Relaxed structures from a DFT study of these cases:
- Ti in place of one N atom in the top plane of the N-terminated ε-TaN(10-11) surface
- Ti in place of one N atom 0.8 Å below the N-terminated ε-TaN(10-11) surface
- Ti in place of one N atom 4.8 Å below the N-terminated ε-TaN(10-11) surface

They can include metastable forms, forms that only their symmetry keeps from distorting, and reference structures, such as a clean host or a free molecule. Many lattices were held, and may come from another functional. Learned potentials proposed many of the starting structures, and made any amorphous part.

A slab (44 N, 45 Ta and 1 Ti atoms), relaxed in rev-vdW-DF2 with the first 33 atoms held:
90
Lattice="9.488 0 0 -3.4012 8.8574 0 0 0 25.2" pbc="T T F"
N 0.359 2.33 5.5
N 5.551 5.282 5.5
N 1.255 8.235 5.5
Ta 6.535 0.306 6.053
Ta 2.239 3.258 6.053
Ta -2.057 6.211 6.053
Ta 0.359 0.523 6.462
N 7.238 2.316 6.462
Ta 5.551 3.475 6.462
N 2.942 5.268 6.462
Ta 1.254 6.428 6.462
N -1.355 8.221 6.462
Ta 3.671 0.74 6.87
Ta -0.625 3.692 6.87
Ta 4.566 6.645 6.87
N 3.864 2.828 7.423
N -0.433 5.78 7.423
N 4.759 8.732 7.423
N 5.551 0.68 7.949
N 1.254 3.633 7.949
N 6.446 6.585 7.949
Ta 7.431 1.608 8.502
Ta 3.134 4.561 8.502
Ta -1.162 7.513 8.502
N 2.942 0.666 8.91
Ta 1.254 1.825 8.91
N -1.355 3.619 8.91
Ta 6.446 4.778 8.91
N 3.837 6.571 8.91
Ta 2.15 7.73 8.91
Ta 4.566 2.043 9.318
Ta 0.27 4.995 9.318
Ta 5.462 7.948 9.318
N -0.43 1.182 9.873
N 4.763 4.129 9.878
N 0.467 7.082 9.88
N 6.446 1.981 10.405
N 2.146 4.93 10.407
N -2.143 7.884 10.4
Ta 4.025 5.862 10.946
Ta 8.329 2.92 10.958
Ta -0.262 8.822 10.951
Ta 6.444 0.177 11.357
N 3.84 1.974 11.371
Ta 2.153 3.127 11.37
N -0.458 4.923 11.382
Ta -2.139 6.082 11.361
N 4.728 7.876 11.353
Ta 0.28 0.402 11.756
Ta 5.468 3.353 11.779
Ta 1.164 6.296 11.782
N 0.471 2.49 12.334
N 5.66 5.437 12.32
N 1.361 8.39 12.326
N 2.16 0.341 12.852
N 7.349 3.299 12.862
N 3.04 6.228 12.853
Ta 4.044 1.269 13.422
Ta 4.916 7.162 13.379
Ta -0.259 4.212 13.451
N 9.031 0.319 13.736
Ta 7.369 1.484 13.8
N 4.747 3.281 13.817
Ta 3.043 4.419 13.829
N 0.439 6.214 13.834
Ta -1.241 7.389 13.814
Ta 1.171 1.674 14.247
Ta 6.363 4.665 14.247
Ta 2.057 7.601 14.229
N 6.525 6.742 14.705
N 5.679 0.844 14.762
N 1.352 3.766 14.796
N 3.079 1.596 15.294
N 3.91 7.494 15.277
N -1.251 4.581 15.378
Ta 5.764 8.492 15.775
Ta 4.987 2.651 15.885
Ta 0.684 5.581 15.925
Ta 8.215 2.688 16.233
Ta 3.885 5.66 16.245
Ta -0.357 8.608 16.219
N 5.639 4.664 16.314
N 1.381 7.566 16.312
N 0.487 1.57 16.371
Ta -2.273 6.166 16.543
Ta 6.382 0.137 16.558
Ta 2.15 3.013 16.614
N 6.559 2.065 17.113
N 2.261 4.941 17.149
Ti 1 0.364 17.914

A slab (44 N, 45 Ta and 1 Ti atoms), relaxed in rev-vdW-DF2 with the first 33 atoms held:
90
Lattice="9.488 0 0 -3.4012 8.8574 0 0 0 25.2" pbc="T T F"
N 0.359 2.33 5.5
N 5.551 5.282 5.5
N 1.255 8.235 5.5
Ta 6.535 0.306 6.053
Ta 2.239 3.258 6.053
Ta -2.057 6.211 6.053
Ta 0.359 0.523 6.462
N 7.238 2.316 6.462
Ta 5.551 3.475 6.462
N 2.942 5.268 6.462
Ta 1.254 6.428 6.462
N -1.355 8.221 6.462
Ta 3.671 0.74 6.87
Ta -0.625 3.692 6.87
Ta 4.566 6.645 6.87
N 3.864 2.828 7.423
N -0.433 5.78 7.423
N 4.759 8.732 7.423
N 5.551 0.68 7.949
N 1.254 3.633 7.949
N 6.446 6.585 7.949
Ta 7.431 1.608 8.502
Ta 3.134 4.561 8.502
Ta -1.162 7.513 8.502
N 2.942 0.666 8.91
Ta 1.254 1.825 8.91
N -1.355 3.619 8.91
Ta 6.446 4.778 8.91
N 3.837 6.571 8.91
Ta 2.15 7.73 8.91
Ta 4.566 2.043 9.318
Ta 0.27 4.995 9.318
Ta 5.462 7.948 9.318
N -0.429 1.178 9.88
N 4.761 4.133 9.875
N 0.467 7.082 9.877
N 6.449 1.981 10.401
N 2.151 4.935 10.406
N -2.151 7.881 10.41
Ta 8.332 2.918 10.949
Ta -0.272 8.814 10.946
Ta 4.033 5.872 10.958
Ta 6.456 0.177 11.356
N 3.835 1.966 11.354
Ta 2.153 3.13 11.358
N -0.457 4.931 11.366
Ta -2.15 6.078 11.37
N 4.734 7.876 11.382
Ta 0.266 0.394 11.785
Ta 5.468 3.348 11.76
Ta 1.174 6.308 11.777
N 0.469 2.489 12.324
N 5.654 5.436 12.335
N 1.371 8.39 12.316
N 7.355 3.298 12.843
N 2.138 0.32 12.852
N 3.057 6.244 12.865
Ta 4.017 1.243 13.383
Ta -0.252 4.232 13.415
Ta 4.935 7.166 13.459
N 4.74 3.234 13.744
N 9.027 0.32 13.84
Ta 7.35 1.495 13.819
Ta 3.085 4.424 13.797
N 0.446 6.247 13.809
Ta -1.266 7.373 13.829
Ta 1.149 1.709 14.231
Ta 6.361 4.625 14.241
Ta 2.077 7.615 14.241
N 5.645 0.822 14.718
N 1.384 3.808 14.744
N 6.517 6.708 14.82
N 3.005 1.592 15.268
N -1.215 4.607 15.275
N 3.959 7.506 15.397
Ta 4.856 2.593 15.772
Ta 0.7 5.631 15.877
Ta 5.85 8.575 15.931
Ta 8.155 2.789 16.236
Ta 3.985 5.562 16.229
Ta -0.419 8.624 16.233
N 0.425 1.733 16.279
N 1.342 7.622 16.294
Ta 2.098 3.122 16.541
Ta 6.342 0.226 16.556
Ta -2.101 6.039 16.602
N 2.291 5.053 17.077
N 6.406 2.2 17.225
N -2.063 7.969 17.16
Ti 5.861 3.996 17.819

A slab (44 N, 45 Ta and 1 Ti atoms), relaxed in rev-vdW-DF2 with the first 33 atoms held:
90
Lattice="9.488 0 0 -3.4012 8.8574 0 0 0 25.2" pbc="T T F"
N 0.359 2.33 5.5
N 5.551 5.282 5.5
N 1.255 8.235 5.5
Ta 6.535 0.306 6.053
Ta 2.239 3.258 6.053
Ta -2.057 6.211 6.053
Ta 0.359 0.523 6.462
N 7.238 2.316 6.462
Ta 5.551 3.475 6.462
N 2.942 5.268 6.462
Ta 1.254 6.428 6.462
N -1.355 8.221 6.462
Ta 3.671 0.74 6.87
Ta -0.625 3.692 6.87
Ta 4.566 6.645 6.87
N 3.864 2.828 7.423
N -0.433 5.78 7.423
N 4.759 8.732 7.423
N 5.551 0.68 7.949
N 1.254 3.633 7.949
N 6.446 6.585 7.949
Ta 7.431 1.608 8.502
Ta 3.134 4.561 8.502
Ta -1.162 7.513 8.502
N 2.942 0.666 8.91
Ta 1.254 1.825 8.91
N -1.355 3.619 8.91
Ta 6.446 4.778 8.91
N 3.837 6.571 8.91
Ta 2.15 7.73 8.91
Ta 4.566 2.043 9.318
Ta 0.27 4.995 9.318
Ta 5.462 7.948 9.318
N -0.427 1.179 9.878
N 4.76 4.129 9.874
N 0.467 7.085 9.876
N 6.452 1.979 10.404
N 2.144 4.935 10.409
N -2.142 7.882 10.407
Ta 4.027 5.865 10.944
Ta 8.335 2.918 10.953
Ta -0.26 8.821 10.954
Ta 6.466 0.177 11.358
N 3.838 1.978 11.364
Ta 2.147 3.129 11.364
N -0.464 4.932 11.376
Ta -2.155 6.082 11.379
N 4.744 7.867 11.357
Ta 0.283 0.383 11.775
Ta 5.473 3.35 11.769
Ta 1.154 6.312 11.78
N 0.468 2.479 12.326
N 5.634 5.42 12.29
N 1.373 8.407 12.316
N 7.367 3.269 12.849
N 3.027 6.248 12.841
N 2.172 0.322 12.859
Ta 4.05 1.289 13.415
Ta -0.259 4.223 13.44
Ta 4.915 7.145 13.402
N 9.105 0.238 13.804
Ta 7.418 1.456 13.797
N 4.746 3.302 13.793
Ta 3.043 4.449 13.808
N 0.396 6.276 13.824
Ta -1.321 7.39 13.874
Ta 1.186 1.687 14.221
Ta 6.39 4.68 14.187
Ta 2.05 7.641 14.227
N 5.697 0.883 14.731
N 1.337 3.799 14.804
N 3.082 1.691 15.277
N 3.941 7.547 15.28
N -1.216 4.594 15.358
Ti 5.747 8.545 15.82
Ta 5.015 2.721 15.854
Ta 0.686 5.698 15.892
N 5.683 4.739 16.222
Ta 3.903 5.688 16.182
Ta -0.489 8.721 16.231
Ta 8.289 2.674 16.284
N 1.307 7.696 16.257
Ta 6.381 0.2 16.538
Ta -2.248 6.182 16.475
Ta 2.133 3.096 16.586
N 6.568 2.105 17.088
N 2.231 5.085 17.089
N -2.208 8.025 17.244
N 0.283 2.859 17.637
Ta 0.693 0.981 17.938

A slab (44 N, 45 Ta and 1 Ti atoms), relaxed in rev-vdW-DF2 with the first 33 atoms held:
90
Lattice="9.488 0 0 -3.4012 8.8574 0 0 0 25.2" pbc="T T F"
N 0.359 2.33 5.5
N 5.551 5.282 5.5
N 1.255 8.235 5.5
Ta 6.535 0.306 6.053
Ta 2.239 3.258 6.053
Ta -2.057 6.211 6.053
Ta 0.359 0.523 6.462
N 7.238 2.316 6.462
Ta 5.551 3.475 6.462
N 2.942 5.268 6.462
Ta 1.254 6.428 6.462
N -1.355 8.221 6.462
Ta 3.671 0.74 6.87
Ta -0.625 3.692 6.87
Ta 4.566 6.645 6.87
N 3.864 2.828 7.423
N -0.433 5.78 7.423
N 4.759 8.732 7.423
N 5.551 0.68 7.949
N 1.254 3.633 7.949
N 6.446 6.585 7.949
Ta 7.431 1.608 8.502
Ta 3.134 4.561 8.502
Ta -1.162 7.513 8.502
N 2.942 0.666 8.91
Ta 1.254 1.825 8.91
N -1.355 3.619 8.91
Ta 6.446 4.778 8.91
N 3.837 6.571 8.91
Ta 2.15 7.73 8.91
Ta 4.566 2.043 9.318
Ta 0.27 4.995 9.318
Ta 5.462 7.948 9.318
N -0.427 1.178 9.878
N 4.761 4.13 9.875
N 0.467 7.084 9.875
N 6.45 1.977 10.405
N 2.146 4.937 10.407
N -2.144 7.881 10.407
Ta 4.028 5.868 10.945
Ta 8.333 2.916 10.951
Ta -0.262 8.82 10.953
Ta 6.459 0.173 11.358
N 3.838 1.974 11.366
Ta 2.153 3.13 11.358
N -0.463 4.931 11.37
Ta -2.155 6.083 11.381
N 4.74 7.871 11.363
Ta 0.284 0.386 11.777
Ta 5.469 3.352 11.769
Ta 1.157 6.311 11.778
N 0.471 2.489 12.321
N 5.631 5.423 12.294
N 1.369 8.401 12.319
N 7.36 3.273 12.841
N 3.034 6.254 12.841
N 2.166 0.324 12.869
Ta 4.043 1.274 13.419
Ta -0.269 4.235 13.429
Ta 4.926 7.157 13.416
N 9.085 0.277 13.814
Ta 7.4 1.473 13.807
N 4.742 3.288 13.797
Ta 3.048 4.448 13.799
N 0.405 6.259 13.822
Ta -1.309 7.374 13.879
Ta 1.183 1.703 14.219
Ta 6.384 4.679 14.178
Ta 2.057 7.627 14.23
N 5.685 0.865 14.743
N 1.354 3.816 14.752
N 3.086 1.626 15.298
N -1.235 4.593 15.319
N 3.949 7.553 15.284
Ta 4.985 2.699 15.853
Ta 0.695 5.613 15.896
Ti 5.755 8.567 15.853
N 0.458 1.69 16.199
Ta 8.169 2.739 16.232
N 5.683 4.726 16.208
Ta 3.923 5.695 16.185
Ta -0.429 8.631 16.23
N 1.345 7.631 16.284
Ta -2.249 6.226 16.436
Ta 6.368 0.178 16.55
Ta 2.162 3.055 16.6
N 6.494 2.095 17.097
N 2.278 5.011 17.093
N -2.172 8.043 17.367
Ta 0.811 0.971 17.999

A slab (44 N, 45 Ta and 1 Ti atoms), relaxed in rev-vdW-DF2 with the first 33 atoms held:
90
Lattice="9.488 0 0 -3.4012 8.8574 0 0 0 25.2" pbc="T T F"
N 0.359 2.33 5.5
N 5.551 5.282 5.5
N 1.255 8.235 5.5
Ta 6.535 0.306 6.053
Ta 2.239 3.258 6.053
Ta -2.057 6.211 6.053
Ta 0.359 0.523 6.462
N 7.238 2.316 6.462
Ta 5.551 3.475 6.462
N 2.942 5.268 6.462
Ta 1.254 6.428 6.462
N -1.355 8.221 6.462
Ta 3.671 0.74 6.87
Ta -0.625 3.692 6.87
Ta 4.566 6.645 6.87
N 3.864 2.828 7.423
N -0.433 5.78 7.423
N 4.759 8.732 7.423
N 5.551 0.68 7.949
N 1.254 3.633 7.949
N 6.446 6.585 7.949
Ta 7.431 1.608 8.502
Ta 3.134 4.561 8.502
Ta -1.162 7.513 8.502
N 2.942 0.666 8.91
Ta 1.254 1.825 8.91
N -1.355 3.619 8.91
Ta 6.446 4.778 8.91
N 3.837 6.571 8.91
Ta 2.15 7.73 8.91
Ta 4.566 2.043 9.318
Ta 0.27 4.995 9.318
Ta 5.462 7.948 9.318
N -0.435 1.148 9.888
N 4.756 4.127 9.897
N 0.448 7.107 9.89
N 2.142 5.105 10.339
N 6.468 1.968 10.414
N -2.166 7.879 10.407
Ta -1.09 2.892 10.999
Ta 2.391 3.261 11.027
Ta 4.027 5.879 10.96
Ta -0.31 8.824 10.985
Ta 6.419 0.172 11.39
N 3.91 1.917 11.375
N -0.5 4.934 11.387
Ta -2.182 6.077 11.377
N 4.674 7.84 11.394
Ta 0.197 0.279 11.842
Ta 5.48 3.309 11.799
Ta 1.113 6.303 11.799
N 5.631 5.399 12.354
N 1.32 8.378 12.355
Ti 1.333 2.475 12.803
N 2.064 0.378 12.919
N 7.326 3.262 12.881
N 2.99 6.202 12.872
Ta 3.986 1.226 13.481
Ta -0.415 4.272 13.486
Ta 4.857 7.082 13.483
N 4.69 3.219 13.849
Ta 3.025 4.386 13.834
N 8.94 0.133 13.927
Ta 7.361 1.439 13.867
N 0.394 6.209 13.85
Ta -1.311 7.358 13.865
Ta 6.292 4.582 14.28
Ta 1.998 7.566 14.266
Ta 0.995 1.314 14.718
N 5.631 0.801 14.8
N 1.314 3.618 14.752
N 6.494 6.651 14.84
N -1.324 4.468 15.421
N 3.838 7.41 15.359
N 3.028 1.499 15.517
Ta 0.6 5.533 15.915
Ta 4.899 2.579 15.954
Ta 5.684 8.368 16.097
N 5.553 4.55 16.339
Ta 3.815 5.589 16.291
N 1.272 7.521 16.331
Ta -0.515 8.459 16.343
Ta 8.105 2.622 16.36
Ta 6.289 0.067 16.62
Ta 7.191 5.931 16.638
N 0.363 1.678 16.711
Ta 2.003 3.07 16.658
N 6.421 1.962 17.216
N 2.146 4.957 17.19
N -2.174 7.805 17.269

A slab (44 N, 45 Ta and 1 Ti atoms), relaxed in rev-vdW-DF2 with the first 33 atoms held:
90
Lattice="9.488 0 0 -3.4012 8.8574 0 0 0 25.2" pbc="T T F"
N 0.359 2.33 5.5
N 5.551 5.282 5.5
N 1.255 8.235 5.5
Ta 6.535 0.306 6.053
Ta 2.239 3.258 6.053
Ta -2.057 6.211 6.053
Ta 0.359 0.523 6.462
N 7.238 2.316 6.462
Ta 5.551 3.475 6.462
N 2.942 5.268 6.462
Ta 1.254 6.428 6.462
N -1.355 8.221 6.462
Ta 3.671 0.74 6.87
Ta -0.625 3.692 6.87
Ta 4.566 6.645 6.87
N 3.864 2.828 7.423
N -0.433 5.78 7.423
N 4.759 8.732 7.423
N 5.551 0.68 7.949
N 1.254 3.633 7.949
N 6.446 6.585 7.949
Ta 7.431 1.608 8.502
Ta 3.134 4.561 8.502
Ta -1.162 7.513 8.502
N 2.942 0.666 8.91
Ta 1.254 1.825 8.91
N -1.355 3.619 8.91
Ta 6.446 4.778 8.91
N 3.837 6.571 8.91
Ta 2.15 7.73 8.91
Ta 4.566 2.043 9.318
Ta 0.27 4.995 9.318
Ta 5.462 7.948 9.318
N -0.456 1.185 9.872
N 4.75 4.141 9.896
N 0.452 7.082 9.885
N 2.158 5.046 10.349
N 6.412 1.97 10.395
N -2.164 7.875 10.423
Ta 8.217 2.927 10.963
Ta 2.49 3.137 11.022
Ta 4.018 5.917 10.956
Ta -0.293 8.793 10.975
Ta 6.407 0.186 11.385
N 3.971 1.858 11.396
Ta -2.163 6.073 11.406
N 4.705 7.915 11.388
N -0.452 4.859 11.451
Ta 0.257 0.47 11.8
Ta 5.426 3.366 11.808
Ta 1.123 6.294 11.81
N 5.6 5.479 12.36
N 1.32 8.38 12.362
Ti 0.891 3.323 12.481
N 2.104 0.321 12.889
N 7.186 3.346 12.907
N 2.995 6.268 12.874
Ta 3.956 1.265 13.458
Ta 4.859 7.211 13.454
Ta -0.68 4.401 13.696
N 8.973 0.309 13.843
Ta 7.311 1.526 13.844
Ta 2.984 4.465 13.838
N 4.624 3.278 13.853
N 0.365 6.278 13.904
Ta -1.324 7.403 13.882
Ta 6.157 4.698 14.332
Ta 1.98 7.623 14.273
Ta 1.074 1.569 14.376
N 1.22 3.782 14.705
N 5.59 0.87 14.782
N 6.44 6.778 14.857
N 3.841 7.536 15.338
N 2.974 1.613 15.363
N -1.404 4.605 15.649
Ta 4.836 2.663 15.944
Ta 0.559 5.666 15.98
Ta 5.722 8.587 15.976
Ta 8.06 2.672 16.322
Ta 3.735 5.701 16.288
Ta -0.53 8.622 16.312
N 5.449 4.674 16.386
N 1.248 7.632 16.352
N 0.348 1.725 16.455
Ta 6.274 0.167 16.594
Ta 1.965 3.125 16.558
Ta 7.091 6.108 16.686
N 6.383 2.058 17.198
N 2.086 5.008 17.192
N -2.202 8.008 17.219

A slab (44 N, 45 Ta and 1 Ti atoms), relaxed in rev-vdW-DF2 with the first 33 atoms held:
90
Lattice="9.488 0 0 -3.4012 8.8574 0 0 0 25.2" pbc="T T F"
N 0.359 2.33 5.5
N 5.551 5.282 5.5
N 1.255 8.235 5.5
Ta 6.535 0.306 6.053
Ta 2.239 3.258 6.053
Ta -2.057 6.211 6.053
Ta 0.359 0.523 6.462
N 7.238 2.316 6.462
Ta 5.551 3.475 6.462
N 2.942 5.268 6.462
Ta 1.254 6.428 6.462
N -1.355 8.221 6.462
Ta 3.671 0.74 6.87
Ta -0.625 3.692 6.87
Ta 4.566 6.645 6.87
N 3.864 2.828 7.423
N -0.433 5.78 7.423
N 4.759 8.732 7.423
N 5.551 0.68 7.949
N 1.254 3.633 7.949
N 6.446 6.585 7.949
Ta 7.431 1.608 8.502
Ta 3.134 4.561 8.502
Ta -1.162 7.513 8.502
N 2.942 0.666 8.91
Ta 1.254 1.825 8.91
N -1.355 3.619 8.91
Ta 6.446 4.778 8.91
N 3.837 6.571 8.91
Ta 2.15 7.73 8.91
Ta 4.566 2.043 9.318
Ta 0.27 4.995 9.318
Ta 5.462 7.948 9.318
N -0.444 1.158 9.85
N 4.766 4.14 9.87
N 0.47 7.089 9.885
N 6.45 1.998 10.405
N 2.155 4.91 10.418
N -2.139 7.885 10.386
Ta 8.367 2.905 10.962
Ta 4.024 5.868 10.953
Ta -0.276 8.844 10.962
N 3.805 2.028 11.325
Ta 6.451 0.195 11.357
Ta 2.085 3.117 11.395
N -0.423 4.906 11.373
Ta -2.124 6.084 11.35
N 4.724 7.878 11.35
Ta 0.294 0.388 11.75
Ta 5.477 3.379 11.766
Ta 1.18 6.312 11.787
N 5.665 5.456 12.315
N 1.366 8.406 12.32
N 7.375 3.341 12.828
N 2.132 0.442 12.894
N 3.042 6.247 12.869
Ta 4.115 1.319 13.363
Ta 4.922 7.196 13.393
Ta -0.279 4.31 13.45
N 9.049 0.352 13.738
Ta -1.27 7.37 13.708
Ta 7.391 1.527 13.785
N 4.765 3.282 13.835
Ta 3.027 4.413 13.822
N 0.449 6.295 13.849
Ti 0.991 1.968 14.008
Ta 6.356 4.669 14.236
Ta 2.062 7.651 14.253
N 6.562 6.756 14.727
N 5.675 0.895 14.798
N 1.313 3.891 14.815
N 3.956 7.538 15.236
N -1.243 4.611 15.356
Ta 2.504 0.579 15.495
Ta 5.864 8.592 15.8
Ta 4.953 2.623 15.91
Ta 0.687 5.637 15.929
N 0.616 1.648 16.113
Ta 8.324 2.719 16.182
Ta 3.919 5.719 16.218
N 5.63 4.645 16.278
N 1.515 7.638 16.44
Ta -2.183 6.109 16.539
Ta 6.546 0.186 16.554
Ta 2.131 3.119 16.555
N 6.67 2.074 17.101
N -1.983 8.085 17.073
N 3.498 1.422 17.193
N 2.303 5.018 17.15
Ta -0.02 8.225 17.534
